Relaxed structures from a DFT study of Cl at the coincidence interface of Ru(0001) with β-Si3N4(0001)

They can include metastable forms and reference structures, such as a clean host or a free molecule. Learned potentials proposed many of the starting structures, and made any amorphous part.

A slab (ClN96Ru150Si72), relaxed in r2SCAN with the first 67 atoms held:
319
Lattice="13.5215 0 0 -6.7608 11.71 0 0 0 35.77" pbc="T T F"
N 11.282 1.07 15.294
N 2.063 1.39 15.295
N 6.953 1.432 15.294
N 4.525 4.998 15.295
N 0.169 5.326 15.295
N 8.827 5.316 15.28
N -2.257 8.893 15.28
N 2.044 9.211 15.294
N 6.948 9.215 15.28
Si 5.221 1.648 15.429
Si -1.186 2.462 15.429
Si 9.543 3.704 15.356
Si -1.563 5.524 15.421
Si 5.563 6.399 15.421
Si 2.723 7.604 15.429
Si 5.194 9.401 15.356
Si -1.219 10.318 15.356
Si -4.003 11.5 15.421
N 4.496 0.027 15.486
N -2.228 3.9 15.486
N 4.488 7.787 15.486
N 9.013 0.001 16.692
Si 10.805 0.17 16.692
Si 7.971 1.469 16.692
N 8.974 2.833 16.679
N 2.252 3.904 16.69
Si 8.375 6.158 16.708
N -4.508 7.808 16.66
Si -2.761 8.08 16.708
Si 7.904 9.185 16.708
Si 1.502 10.075 16.692
N -0.181 10.261 16.679
N 4.724 10.329 16.679
Si 1.597 2.174 16.758
N -0.166 2.264 16.848
N 4.882 2.631 16.848
Si 4.079 4.202 16.758
Si 1.082 5.337 16.758
N 2.041 6.818 16.848
N -2.109 6.414 16.856
N 6.606 6.427 16.856
N -4.501 10.583 16.856
Ru -3.128 5.488 18.645
Ru 6.313 7.772 18.645
Ru -3.189 10.163 18.645
Ru 2.24 0.791 18.666
Ru -0.457 0.888 18.69
Ru 6.22 3.066 18.69
Ru 9.002 3.11 18.708
Ru 4.955 5.45 18.666
Ru 7.588 5.405 18.734
Ru -0.438 5.472 18.666
Ru -1.716 7.775 18.734
Ru 0.995 7.76 18.69
Ru -0.434 10.147 18.708
Ru -5.877 10.243 18.734
Ru 4.95 10.166 18.708
Ru 4.944 0.763 18.763
Ru 3.578 3.05 18.85
Ru -1.814 3.144 18.763
Ru 0.849 3.183 18.85
Ru 2.329 5.48 18.85
Ru -4.508 7.808 18.815
Ru 3.627 7.806 18.763
Ru 7.614 0.785 18.866
Ru 10.392 0.82 18.866
Ru 2.272 10.108 18.866
N 4.504 0.002 6.5
N -2.253 3.906 6.499
N 4.507 7.806 6.499
N 11.256 1.064 6.699
N 2.05 1.436 6.706
N 6.972 1.413 6.699
N 4.492 4.963 6.706
N 0.216 5.314 6.706
N 8.81 5.338 6.694
N -2.267 8.867 6.694
N 2.051 9.238 6.7
N 6.976 9.219 6.693
Si 2.809 0.046 6.944
Si 5.39 1.45 6.945
Si 12.079 2.415 6.945
Si 9.57 3.949 6.933
Si -1.367 5.352 6.944
Si 5.316 6.315 6.944
Si 2.81 7.849 6.945
Si 5.393 9.256 6.933
Si -1.444 10.22 6.933
Si 10.763 0.188 8.049
Si 7.978 1.423 8.049
Si 8.299 6.202 8.045
Si -2.76 7.992 8.045
Si 7.98 9.23 8.045
Si 1.539 10.103 8.049
N 9.013 0.001 8.077
Si 1.538 2.299 8.057
N 9.059 2.851 8.139
N 2.253 3.905 8.087
Si 4.001 4.089 8.057
Si 1.219 5.327 8.057
N -4.508 7.808 8.071
N 4.698 10.247 8.139
N -0.238 10.326 8.139
N 4.696 2.439 8.154
N -0.238 2.521 8.154
N -2.063 6.343 8.15
N 6.522 6.423 8.15
N 2.3 6.753 8.154
N -4.462 10.658 8.15
N 4.505 0.001 9.552
N 11.295 1.003 9.568
N 1.978 1.429 9.576
N 7.005 1.475 9.568
Si 5.248 1.623 9.623
Si -1.221 2.452 9.623
Si 9.491 3.737 9.606
N -2.255 3.905 9.552
N 4.534 4.905 9.576
N 8.739 5.332 9.562
N 0.246 5.38 9.576
Si -1.512 5.526 9.62
Si 5.539 6.354 9.62
Si 2.731 7.639 9.623
N 4.507 7.808 9.552
N -2.228 8.808 9.562
N 1.98 9.235 9.568
N 7.007 9.283 9.562
Si 5.249 9.43 9.606
Si -1.221 10.257 9.606
Si -4.03 11.544 9.62
N 9.013 0.001 11.019
Si 10.769 0.186 11.005
Si 7.976 1.429 11.005
Si 1.534 2.293 11.013
N -0.229 2.471 11.049
N 4.735 2.473 11.049
N 9.012 2.868 11.026
N 2.252 3.905 11.025
Si 4.008 4.088 11.013
Si 1.216 5.333 11.013
Si 8.294 6.198 10.998
N -2.024 6.376 11.046
N 6.531 6.373 11.046
N 2.252 6.771 11.049
N -4.508 7.808 11.004
Si -2.754 7.99 10.998
Si 7.979 9.236 10.998
Si 1.534 10.099 11.005
N -0.229 10.277 11.027
N 4.735 10.279 11.026
N -4.51 10.675 11.046
N 11.289 1.031 12.45
N 6.984 1.457 12.45
N 8.771 5.327 12.44
N -2.238 8.838 12.44
N 2.006 9.225 12.45
N 6.986 9.259 12.44
N 4.503 0.003 12.497
N 2.009 1.421 12.458
Si 5.223 1.619 12.5
Si -1.212 2.475 12.5
Si 9.512 3.72 12.467
N -2.251 3.906 12.497
N 4.525 4.935 12.458
N 0.224 5.358 12.458
Si -1.535 5.52 12.496
Si 5.546 6.377 12.496
Si 2.747 7.62 12.5
N 4.506 7.804 12.497
Si 5.224 9.419 12.467
Si -1.218 10.284 12.467
Si -4.013 11.527 12.496
N 9.013 0.001 13.916
Si 10.776 0.182 13.882
Si 7.976 1.437 13.882
Si 1.538 2.287 13.895
N -0.219 2.465 13.943
N 4.735 2.485 13.943
N 9.019 2.868 13.894
N 2.252 3.905 13.923
Si 4.011 4.094 13.895
Si 1.209 5.333 13.895
Si 8.296 6.196 13.872
N -2.031 6.381 13.94
N 6.539 6.376 13.94
N 2.241 6.765 13.943
N -4.508 7.808 13.895
Si -2.753 7.993 13.872
Si 7.975 9.235 13.872
Si 1.528 10.094 13.882
N -0.233 10.283 13.894
N 4.732 10.273 13.894
N -4.511 10.667 13.939
Ru 0.914 1.54 20.808
Ru 3.59 1.506 20.831
Ru 6.285 1.567 20.815
Ru 11.732 1.578 20.817
Ru -0.496 3.945 20.827
Ru 4.967 3.927 20.807
Ru 7.649 3.889 20.795
Ru 10.339 3.921 20.769
Ru 0.872 6.244 20.807
Ru 9.008 6.204 20.791
Ru 3.66 6.263 20.828
Ru -3.118 8.605 20.79
Ru -0.435 8.584 20.796
Ru 2.258 8.565 20.817
Ru 4.984 8.602 20.769
Ru 7.627 8.612 20.791
Ru -1.807 10.898 20.768
Ru 6.303 10.947 20.793
Ru 8.991 1.583 20.89
Ru 2.252 3.903 20.854
Ru -1.829 6.238 20.871
Ru 6.311 6.273 20.871
Ru -4.49 10.914 20.87
Ru 0.893 10.901 20.889
Ru 3.634 10.939 20.889
Ru 2.247 0.778 22.945
Ru 0.882 3.122 22.947
Ru 3.617 3.115 22.95
Ru -0.457 5.475 22.943
Ru 2.254 5.486 22.947
Ru 4.963 5.469 22.944
Ru 7.664 5.465 22.939
Ru 10.348 5.463 22.947
Ru -1.803 7.816 22.941
Ru 6.311 7.828 22.947
Ru -3.143 10.145 22.948
Ru 7.655 10.153 22.94
Ru 4.963 0.767 22.966
Ru 7.642 0.779 22.959
Ru 10.368 0.8 22.959
Ru 13.065 0.789 22.954
Ru 6.305 3.121 22.954
Ru 9.012 3.148 22.955
Ru 11.701 3.133 22.962
Ru -4.509 7.811 22.959
Ru 0.905 7.813 22.953
Ru 3.615 7.822 22.964
Ru -0.471 10.143 22.955
Ru 2.263 10.145 22.959
Ru 4.976 10.144 22.955
Ru 0.903 1.567 25.109
Ru 3.602 1.564 25.112
Ru 6.306 1.569 25.124
Ru 9.009 1.565 25.117
Ru 11.719 1.566 25.113
Ru -0.452 3.909 25.108
Ru 2.252 3.907 25.086
Ru 4.953 3.906 25.108
Ru 7.657 3.907 25.104
Ru 10.36 3.911 25.11
Ru 0.897 6.247 25.11
Ru 3.606 6.247 25.107
Ru 9.008 6.249 25.1
Ru -1.808 6.251 25.113
Ru 6.309 6.251 25.114
Ru -3.154 8.59 25.099
Ru -0.454 8.59 25.11
Ru 2.248 8.586 25.111
Ru 4.959 8.593 25.112
Ru 7.661 8.593 25.101
Ru -4.506 10.93 25.113
Ru -1.807 10.927 25.123
Ru 0.901 10.93 25.125
Ru 3.602 10.934 25.112
Ru 6.311 10.932 25.106
Ru -0.45 0.783 27.243
Ru 2.251 0.783 27.238
Ru 7.667 0.789 27.244
Ru 10.364 0.782 27.242
Ru -1.805 3.129 27.248
Ru 0.897 3.128 27.238
Ru 3.603 3.126 27.242
Ru 9.008 3.129 27.243
Ru -0.454 5.466 27.234
Ru 2.253 5.469 27.235
Ru 4.954 5.466 27.238
Ru 7.662 5.468 27.241
Ru 10.36 5.471 27.236
Ru -1.81 7.812 27.241
Ru 0.899 7.809 27.25
Ru 6.31 7.812 27.238
Ru -3.168 10.143 27.247
Ru -0.453 10.141 27.243
Ru 2.261 10.146 27.244
Ru -5.86 10.152 27.241
Ru 4.956 10.156 27.243
Ru 4.947 0.788 27.251
Ru 6.306 3.137 27.254
Ru -4.507 7.809 27.255
Ru 3.602 7.809 27.253
Ru 0.898 1.57 29.288
Ru 3.565 1.588 29.284
Ru 6.307 1.567 29.302
Ru 9.048 1.589 29.285
Ru 11.717 1.564 29.287
Ru -0.454 3.909 29.285
Ru 2.251 3.906 29.28
Ru 4.943 3.919 29.287
Ru 7.669 3.921 29.288
Ru 10.363 3.908 29.286
Ru -1.804 6.248 29.292
Ru 0.901 6.248 29.287
Ru 3.601 6.248 29.29
Ru 9.012 6.248 29.292
Ru 6.306 6.251 29.29
Ru -0.456 8.547 29.284
Ru -3.166 8.58 29.291
Ru 2.257 8.577 29.288
Ru 4.96 8.59 29.285
Ru 7.657 8.588 29.287
Ru -4.528 10.934 29.292
Ru -1.806 10.929 29.299
Ru 0.901 10.932 29.302
Ru 3.618 10.933 29.288
Ru 6.308 10.933 29.288
Cl 6.311 0.002 31.236

A slab (ClN96Ru150Si72), relaxed in r2SCAN with the first 67 atoms held:
319
Lattice="13.5215 0 0 -6.7608 11.71 0 0 0 35.77" pbc="T T F"
N 11.282 1.07 15.294
N 2.063 1.39 15.295
N 6.953 1.432 15.294
N 4.525 4.998 15.295
N 0.169 5.326 15.295
N 8.827 5.316 15.28
N -2.257 8.893 15.28
N 2.044 9.211 15.294
N 6.948 9.215 15.28
Si 5.221 1.648 15.429
Si -1.186 2.462 15.429
Si 9.543 3.704 15.356
Si -1.563 5.524 15.421
Si 5.563 6.399 15.421
Si 2.723 7.604 15.429
Si 5.194 9.401 15.356
Si -1.219 10.318 15.356
Si -4.003 11.5 15.421
N 4.496 0.027 15.486
N -2.228 3.9 15.486
N 4.488 7.787 15.486
N 9.013 0.001 16.692
Si 10.805 0.17 16.692
Si 7.971 1.469 16.692
N 8.974 2.833 16.679
N 2.252 3.904 16.69
Si 8.375 6.158 16.708
N -4.508 7.808 16.66
Si -2.761 8.08 16.708
Si 7.904 9.185 16.708
Si 1.502 10.075 16.692
N -0.181 10.261 16.679
N 4.724 10.329 16.679
Si 1.597 2.174 16.758
N -0.166 2.264 16.848
N 4.882 2.631 16.848
Si 4.079 4.202 16.758
Si 1.082 5.337 16.758
N 2.041 6.818 16.848
N -2.109 6.414 16.856
N 6.606 6.427 16.856
N -4.501 10.583 16.856
Ru -3.128 5.488 18.645
Ru 6.313 7.772 18.645
Ru -3.189 10.163 18.645
Ru 2.24 0.791 18.666
Ru -0.457 0.888 18.69
Ru 6.22 3.066 18.69
Ru 9.002 3.11 18.708
Ru 4.955 5.45 18.666
Ru 7.588 5.405 18.734
Ru -0.438 5.472 18.666
Ru -1.716 7.775 18.734
Ru 0.995 7.76 18.69
Ru -0.434 10.147 18.708
Ru -5.877 10.243 18.734
Ru 4.95 10.166 18.708
Ru 4.944 0.763 18.763
Ru 3.578 3.05 18.85
Ru -1.814 3.144 18.763
Ru 0.849 3.183 18.85
Ru 2.329 5.48 18.85
Ru -4.508 7.808 18.815
Ru 3.627 7.806 18.763
Ru 7.614 0.785 18.866
Ru 10.392 0.82 18.866
Ru 2.272 10.108 18.866
N 4.504 0.002 6.5
N -2.253 3.906 6.5
N 4.506 7.806 6.5
N 11.256 1.064 6.699
N 2.05 1.436 6.706
N 6.972 1.412 6.699
N 4.492 4.963 6.706
N 0.216 5.314 6.706
N 8.81 5.338 6.694
N -2.267 8.867 6.694
N 2.051 9.238 6.7
N 6.976 9.219 6.694
Si 2.809 0.046 6.945
Si 5.39 1.45 6.945
Si 12.079 2.415 6.945
Si 9.57 3.949 6.933
Si -1.367 5.352 6.945
Si 5.316 6.315 6.945
Si 2.81 7.849 6.945
Si 5.393 9.256 6.933
Si -1.444 10.22 6.933
Si 10.762 0.187 8.049
Si 7.978 1.423 8.049
Si 8.298 6.202 8.045
Si -2.76 7.992 8.045
Si 7.98 9.23 8.045
Si 1.539 10.103 8.049
N 9.013 0.001 8.077
Si 1.538 2.298 8.057
N 9.059 2.851 8.14
N 2.252 3.905 8.086
Si 4.001 4.089 8.057
Si 1.219 5.326 8.057
N -4.508 7.808 8.07
N 4.697 10.247 8.14
N -0.238 10.326 8.14
N 4.697 2.44 8.154
N -0.238 2.521 8.154
N -2.063 6.343 8.151
N 6.522 6.423 8.151
N 2.299 6.754 8.154
N -4.462 10.658 8.151
N 4.505 0.001 9.553
N 11.294 1.003 9.568
N 1.979 1.429 9.576
N 7.005 1.475 9.568
Si 5.248 1.623 9.623
Si -1.221 2.451 9.623
Si 9.491 3.737 9.606
N -2.255 3.905 9.553
N 4.533 4.905 9.576
N 8.739 5.333 9.562
N 0.245 5.379 9.576
Si -1.512 5.526 9.621
Si 5.539 6.354 9.621
Si 2.73 7.639 9.623
N 4.506 7.807 9.553
N -2.228 8.808 9.562
N 1.98 9.235 9.568
N 7.007 9.283 9.562
Si 5.249 9.43 9.606
Si -1.222 10.257 9.606
Si -4.031 11.544 9.621
N 9.013 0.001 11.018
Si 10.769 0.186 11.005
Si 7.976 1.429 11.005
Si 1.534 2.293 11.014
N -0.229 2.47 11.049
N 4.736 2.473 11.049
N 9.012 2.868 11.027
N 2.252 3.905 11.025
Si 4.007 4.088 11.014
Si 1.216 5.333 11.014
Si 8.294 6.198 10.998
N -2.024 6.376 11.046
N 6.531 6.372 11.046
N 2.251 6.771 11.049
N -4.508 7.808 11.004
Si -2.754 7.99 10.998
Si 7.979 9.236 10.998
Si 1.534 10.099 11.005
N -0.229 10.277 11.027
N 4.736 10.279 11.027
N -4.511 10.675 11.046
N 11.289 1.031 12.45
N 6.984 1.457 12.45
N 8.771 5.327 12.44
N -2.239 8.838 12.44
N 2.007 9.226 12.45
N 6.986 9.258 12.44
N 4.503 0.003 12.497
N 2.009 1.422 12.458
Si 5.223 1.619 12.501
Si -1.212 2.475 12.501
Si 9.512 3.72 12.467
N -2.252 3.906 12.497
N 4.524 4.935 12.458
N 0.224 5.357 12.458
Si -1.535 5.52 12.496
Si 5.545 6.377 12.496
Si 2.747 7.62 12.501
N 4.506 7.804 12.497
Si 5.224 9.419 12.467
Si -1.218 10.284 12.467
Si -4.014 11.527 12.496
N 9.013 0.001 13.916
Si 10.776 0.182 13.882
Si 7.975 1.437 13.882
Si 1.538 2.287 13.895
N -0.219 2.464 13.943
N 4.735 2.485 13.943
N 9.019 2.868 13.894
N 2.252 3.905 13.923
Si 4.011 4.094 13.895
Si 1.209 5.333 13.895
Si 8.296 6.196 13.872
N -2.031 6.381 13.94
N 6.539 6.376 13.939
N 2.241 6.765 13.943
N -4.508 7.808 13.895
Si -2.753 7.993 13.872
Si 7.975 9.235 13.872
Si 1.528 10.094 13.882
N -0.233 10.283 13.894
N 4.732 10.273 13.894
N -4.511 10.667 13.939
Ru 0.915 1.54 20.808
Ru 3.59 1.503 20.83
Ru 6.286 1.566 20.815
Ru 11.733 1.577 20.815
Ru -0.495 3.943 20.829
Ru 4.968 3.926 20.808
Ru 7.648 3.888 20.794
Ru 10.34 3.92 20.768
Ru 0.873 6.243 20.806
Ru 9.007 6.204 20.79
Ru 3.66 6.262 20.829
Ru -3.119 8.604 20.791
Ru -0.433 8.585 20.794
Ru 2.258 8.563 20.816
Ru 4.985 8.6 20.77
Ru 7.627 8.61 20.789
Ru -1.806 10.897 20.767
Ru 6.304 10.947 20.794
Ru 8.99 1.581 20.889
Ru 2.251 3.903 20.853
Ru -1.829 6.236 20.871
Ru 6.311 6.272 20.872
Ru -4.49 10.913 20.871
Ru 0.893 10.899 20.889
Ru 3.633 10.938 20.89
Ru 2.248 0.775 22.945
Ru 0.883 3.12 22.949
Ru 3.617 3.113 22.948
Ru -0.456 5.473 22.944
Ru 2.256 5.484 22.947
Ru 4.963 5.467 22.944
Ru 7.663 5.463 22.939
Ru 10.347 5.461 22.946
Ru -1.803 7.814 22.94
Ru 6.309 7.826 22.949
Ru -3.145 10.143 22.947
Ru 4.976 10.142 22.949
Ru 7.655 10.152 22.941
Ru 4.961 0.766 22.964
Ru 7.644 0.779 22.959
Ru 10.367 0.796 22.959
Ru 13.066 0.785 22.955
Ru 6.306 3.12 22.953
Ru 9.011 3.146 22.954
Ru 11.7 3.13 22.963
Ru -4.51 7.809 22.958
Ru 0.906 7.811 22.952
Ru 3.617 7.82 22.966
Ru -0.472 10.14 22.955
Ru 2.265 10.144 22.959
Ru 0.899 1.562 25.114
Ru 3.6 1.563 25.109
Ru 6.305 1.566 25.114
Ru 9.014 1.561 25.117
Ru 11.72 1.562 25.11
Ru -0.452 3.906 25.107
Ru 2.252 3.904 25.086
Ru 4.953 3.906 25.11
Ru 7.657 3.907 25.106
Ru 10.36 3.908 25.109
Ru -1.808 6.247 25.111
Ru 0.899 6.243 25.11
Ru 3.605 6.247 25.113
Ru 9.009 6.246 25.101
Ru 6.309 6.252 25.118
Ru -3.156 8.587 25.099
Ru -0.454 8.586 25.104
Ru 2.251 8.583 25.108
Ru 4.96 8.59 25.118
Ru 7.66 8.591 25.097
Ru -4.511 10.925 25.119
Ru -1.807 10.926 25.11
Ru 0.903 10.926 25.119
Ru 3.604 10.931 25.121
Ru 6.31 10.931 25.115
Ru 2.254 0.783 27.234
Ru 4.954 0.779 27.25
Ru 7.657 0.782 27.238
Ru 10.359 0.784 27.246
Ru 0.9 3.122 27.241
Ru 3.603 3.122 27.24
Ru 6.306 3.124 27.248
Ru 9.009 3.123 27.241
Ru 11.715 3.126 27.25
Ru -0.455 5.465 27.232
Ru 2.253 5.464 27.24
Ru 4.955 5.462 27.234
Ru 7.66 5.466 27.24
Ru 10.363 5.468 27.238
Ru -1.808 7.806 27.236
Ru 0.896 7.805 27.249
Ru 6.309 7.803 27.249
Ru -5.856 10.149 27.247
Ru -3.159 10.147 27.242
Ru -0.453 10.147 27.241
Ru 4.957 10.15 27.224
Ru 2.246 10.151 27.248
Ru -0.446 0.784 27.254
Ru 3.606 7.801 27.256
Ru 9.013 7.806 27.253
Ru 0.907 1.571 29.289
Ru 3.606 1.561 29.289
Ru 6.307 1.564 29.289
Ru 9.002 1.566 29.288
Ru 11.719 1.611 29.278
Ru -0.453 3.902 29.287
Ru 2.251 3.903 29.279
Ru 4.952 3.898 29.29
Ru 7.662 3.905 29.286
Ru 10.361 3.904 29.287
Ru -1.805 6.245 29.287
Ru 0.904 6.243 29.287
Ru 3.6 6.234 29.289
Ru 6.307 6.232 29.292
Ru 9.009 6.244 29.289
Ru -3.158 8.589 29.29
Ru -0.455 8.59 29.287
Ru 2.207 8.558 29.278
Ru 4.959 8.573 29.307
Ru 7.701 8.562 29.28
Ru -4.499 10.936 29.293
Ru -1.807 10.924 29.286
Ru 0.889 10.934 29.288
Ru 3.59 10.939 29.309
Ru 6.319 10.934 29.305
Cl 4.955 10.147 31.215

A slab (ClN96Ru149Si72), relaxed in r2SCAN with the first 67 atoms held:
318
Lattice="13.5215 0 0 -6.7608 11.71 0 0 0 35.77" pbc="T T F"
N 11.282 1.07 15.294
N 2.063 1.39 15.295
N 6.953 1.432 15.294
N 4.525 4.998 15.295
N 0.169 5.326 15.295
N 8.827 5.316 15.28
N -2.257 8.893 15.28
N 2.044 9.211 15.294
N 6.948 9.215 15.28
Si 5.221 1.648 15.429
Si -1.186 2.462 15.429
Si 9.543 3.704 15.356
Si -1.563 5.524 15.421
Si 5.563 6.399 15.421
Si 2.723 7.604 15.429
Si 5.194 9.401 15.356
Si -1.219 10.318 15.356
Si -4.003 11.5 15.421
N 4.496 0.027 15.486
N -2.228 3.9 15.486
N 4.488 7.787 15.486
N 9.013 0.001 16.692
Si 10.805 0.17 16.692
Si 7.971 1.469 16.692
N 8.974 2.833 16.679
N 2.252 3.904 16.69
Si 8.375 6.158 16.708
N -4.508 7.808 16.66
Si -2.761 8.08 16.708
Si 7.904 9.185 16.708
Si 1.502 10.075 16.692
N -0.181 10.261 16.679
N 4.724 10.329 16.679
Si 1.597 2.174 16.758
N -0.166 2.264 16.848
N 4.882 2.631 16.848
Si 4.079 4.202 16.758
Si 1.082 5.337 16.758
N 2.041 6.818 16.848
N -2.109 6.414 16.856
N 6.606 6.427 16.856
N -4.501 10.583 16.856
Ru -3.128 5.488 18.645
Ru 6.313 7.772 18.645
Ru -3.189 10.163 18.645
Ru 2.24 0.791 18.666
Ru -0.457 0.888 18.69
Ru 6.22 3.066 18.69
Ru 9.002 3.11 18.708
Ru 4.955 5.45 18.666
Ru 7.588 5.405 18.734
Ru -0.438 5.472 18.666
Ru -1.716 7.775 18.734
Ru 0.995 7.76 18.69
Ru -0.434 10.147 18.708
Ru -5.877 10.243 18.734
Ru 4.95 10.166 18.708
Ru 4.944 0.763 18.763
Ru 3.578 3.05 18.85
Ru -1.814 3.144 18.763
Ru 0.849 3.183 18.85
Ru 2.329 5.48 18.85
Ru -4.508 7.808 18.815
Ru 3.627 7.806 18.763
Ru 7.614 0.785 18.866
Ru 10.392 0.82 18.866
Ru 2.272 10.108 18.866
N 4.504 0.002 6.499
N -2.253 3.906 6.499
N 4.506 7.806 6.499
N 11.256 1.064 6.699
N 2.05 1.436 6.705
N 6.972 1.413 6.699
N 4.492 4.963 6.705
N 0.216 5.314 6.705
N 8.81 5.338 6.693
N -2.267 8.867 6.694
N 2.051 9.238 6.699
N 6.976 9.219 6.694
Si 2.809 0.046 6.944
Si 5.39 1.449 6.945
Si 12.079 2.415 6.945
Si 9.57 3.949 6.933
Si -1.367 5.352 6.944
Si 5.316 6.315 6.944
Si 2.81 7.849 6.945
Si 5.393 9.256 6.933
Si -1.444 10.22 6.933
Si 10.762 0.187 8.048
Si 7.978 1.423 8.048
Si 8.299 6.202 8.045
Si -2.76 7.992 8.045
Si 7.98 9.23 8.045
Si 1.539 10.103 8.048
N 9.013 0.001 8.076
Si 1.538 2.298 8.057
N 9.059 2.851 8.139
N 2.253 3.905 8.085
Si 4.001 4.089 8.057
Si 1.219 5.327 8.057
N -4.508 7.808 8.07
N 4.697 10.246 8.139
N -0.238 10.326 8.139
N 4.696 2.439 8.154
N -0.238 2.521 8.154
N -2.063 6.343 8.15
N 6.522 6.423 8.15
N 2.3 6.753 8.154
N -4.462 10.658 8.15
N 4.506 0.001 9.552
N 11.294 1.003 9.568
N 1.979 1.429 9.575
N 7.005 1.476 9.568
Si 5.248 1.623 9.623
Si -1.221 2.451 9.623
Si 9.491 3.737 9.606
N -2.255 3.905 9.552
N 4.534 4.905 9.575
N 8.739 5.333 9.562
N 0.246 5.38 9.575
Si -1.512 5.526 9.62
Si 5.539 6.354 9.62
Si 2.731 7.639 9.623
N 4.507 7.807 9.552
N -2.228 8.808 9.562
N 1.98 9.235 9.568
N 7.007 9.283 9.562
Si 5.249 9.43 9.606
Si -1.222 10.257 9.606
Si -4.03 11.544 9.62
N 9.013 0.001 11.018
Si 10.769 0.186 11.004
Si 7.976 1.429 11.005
Si 1.534 2.293 11.013
N -0.229 2.47 11.049
N 4.736 2.473 11.049
N 9.012 2.868 11.026
N 2.252 3.905 11.024
Si 4.007 4.088 11.013
Si 1.216 5.333 11.013
Si 8.294 6.198 10.998
N -2.024 6.376 11.046
N 6.531 6.372 11.046
N 2.251 6.771 11.049
N -4.508 7.808 11.004
Si -2.754 7.99 10.998
Si 7.979 9.236 10.998
Si 1.534 10.099 11.005
N -0.229 10.277 11.026
N 4.736 10.279 11.026
N -4.511 10.675 11.046
N 11.289 1.031 12.45
N 6.984 1.457 12.45
N 8.771 5.327 12.44
N -2.239 8.838 12.44
N 2.007 9.226 12.449
N 6.986 9.258 12.44
N 4.503 0.003 12.497
N 2.009 1.422 12.458
Si 5.223 1.619 12.5
Si -1.212 2.475 12.5
Si 9.512 3.72 12.467
N -2.251 3.906 12.496
N 4.524 4.935 12.458
N 0.224 5.357 12.458
Si -1.535 5.52 12.496
Si 5.546 6.377 12.496
Si 2.747 7.62 12.5
N 4.506 7.804 12.497
Si 5.224 9.419 12.467
Si -1.218 10.284 12.467
Si -4.014 11.527 12.496
N 9.013 0.001 13.916
Si 10.776 0.182 13.882
Si 7.975 1.437 13.882
Si 1.538 2.287 13.895
N -0.219 2.464 13.943
N 4.735 2.485 13.943
N 9.019 2.868 13.894
N 2.252 3.905 13.923
Si 4.011 4.094 13.895
Si 1.209 5.333 13.895
Si 8.296 6.196 13.872
N -2.031 6.381 13.939
N 6.539 6.376 13.939
N 2.241 6.765 13.943
N -4.508 7.808 13.895
Si -2.753 7.993 13.872
Si 7.975 9.235 13.872
Si 1.528 10.094 13.882
N -0.233 10.283 13.894
N 4.732 10.273 13.893
N -4.511 10.667 13.939
Ru 0.914 1.539 20.806
Ru 3.589 1.502 20.826
Ru 6.287 1.565 20.815
Ru 11.733 1.577 20.817
Ru -0.497 3.942 20.828
Ru 4.967 3.927 20.808
Ru 7.649 3.887 20.808
Ru 10.339 3.921 20.768
Ru 0.873 6.242 20.806
Ru 9.009 6.203 20.79
Ru 3.662 6.259 20.832
Ru -3.118 8.602 20.79
Ru -0.433 8.584 20.794
Ru 2.259 8.562 20.816
Ru 4.986 8.599 20.769
Ru 7.627 8.61 20.791
Ru -1.805 10.897 20.768
Ru 6.304 10.945 20.793
Ru 8.989 1.581 20.888
Ru 2.252 3.903 20.854
Ru -1.83 6.234 20.876
Ru 6.311 6.272 20.87
Ru -4.489 10.912 20.869
Ru 0.894 10.9 20.89
Ru 3.633 10.937 20.889
Ru 2.248 0.774 22.942
Ru 0.883 3.119 22.947
Ru 3.616 3.114 22.947
Ru 6.306 3.118 22.949
Ru -0.455 5.472 22.945
Ru 2.258 5.483 22.949
Ru 7.665 5.461 22.939
Ru -1.802 7.813 22.941
Ru 6.312 7.826 22.948
Ru -3.143 10.139 22.944
Ru 7.656 10.15 22.939
Ru 4.964 0.762 22.964
Ru 7.646 0.776 22.974
Ru 10.369 0.796 22.958
Ru 13.065 0.786 22.952
Ru 9.011 3.148 22.956
Ru 11.701 3.131 22.963
Ru 4.962 5.465 22.957
Ru 10.35 5.461 22.962
Ru -4.507 7.808 22.959
Ru 0.907 7.81 22.953
Ru 3.616 7.819 22.964
Ru -0.47 10.138 22.955
Ru 2.264 10.142 22.957
Ru 4.976 10.14 22.952
Ru 0.905 1.564 25.104
Ru 3.602 1.559 25.096
Ru 6.304 1.568 25.114
Ru 9.016 1.569 25.112
Ru 11.723 1.562 25.115
Ru -0.451 3.905 25.106
Ru 2.258 3.901 25.092
Ru 4.956 3.902 25.113
Ru 7.659 3.904 25.123
Ru 10.355 3.901 25.112
Ru -1.806 6.244 25.119
Ru 0.9 6.243 25.108
Ru 3.612 6.239 25.117
Ru 6.316 6.246 25.11
Ru 9.004 6.242 25.101
Ru -3.154 8.583 25.097
Ru -0.45 8.582 25.104
Ru 2.251 8.58 25.111
Ru 4.963 8.587 25.106
Ru 7.664 8.588 25.102
Ru -4.503 10.925 25.109
Ru -1.804 10.927 25.115
Ru 0.902 10.931 25.125
Ru 3.605 10.93 25.11
Ru 6.31 10.928 25.104
Ru -0.441 0.775 27.235
Ru 2.249 0.776 27.23
Ru 4.958 0.771 27.248
Ru 10.375 0.778 27.24
Ru -1.799 3.117 27.25
Ru 0.9 3.128 27.239
Ru 3.601 3.12 27.238
Ru 6.329 3.132 27.23
Ru 8.973 3.141 27.249
Ru 7.665 5.425 27.24
Ru -0.45 5.462 27.235
Ru 2.25 5.463 27.235
Ru 4.959 5.455 27.247
Ru 10.357 5.462 27.238
Ru -1.804 7.805 27.238
Ru 3.607 7.806 27.246
Ru 6.316 7.815 27.241
Ru -3.15 10.139 27.24
Ru -0.452 10.138 27.236
Ru 2.255 10.145 27.236
Ru 4.955 10.144 27.239
Ru -5.859 10.153 27.226
Ru 7.656 0.785 27.251
Ru -4.509 7.809 27.253
Ru 0.9 7.802 27.255
Ru 3.555 1.524 29.269
Ru 6.317 1.491 29.319
Ru 9.062 1.534 29.271
Ru 11.743 1.543 29.282
Ru 0.9 1.577 29.284
Ru -0.496 3.9 29.286
Ru 2.303 3.898 29.278
Ru 4.898 3.94 29.317
Ru 10.405 3.889 29.267
Ru 0.9 6.247 29.288
Ru -1.79 6.25 29.3
Ru 3.592 6.252 29.29
Ru 6.315 6.297 29.271
Ru 9.015 6.279 29.268
Ru -3.177 8.551 29.287
Ru -0.449 8.576 29.288
Ru 2.248 8.583 29.286
Ru 4.979 8.553 29.283
Ru 7.664 8.611 29.283
Ru -4.499 10.921 29.287
Ru 0.903 10.91 29.29
Ru 6.309 10.922 29.281
Ru -1.779 10.962 29.285
Ru 3.584 10.96 29.283
Cl 6.306 3.118 31.058
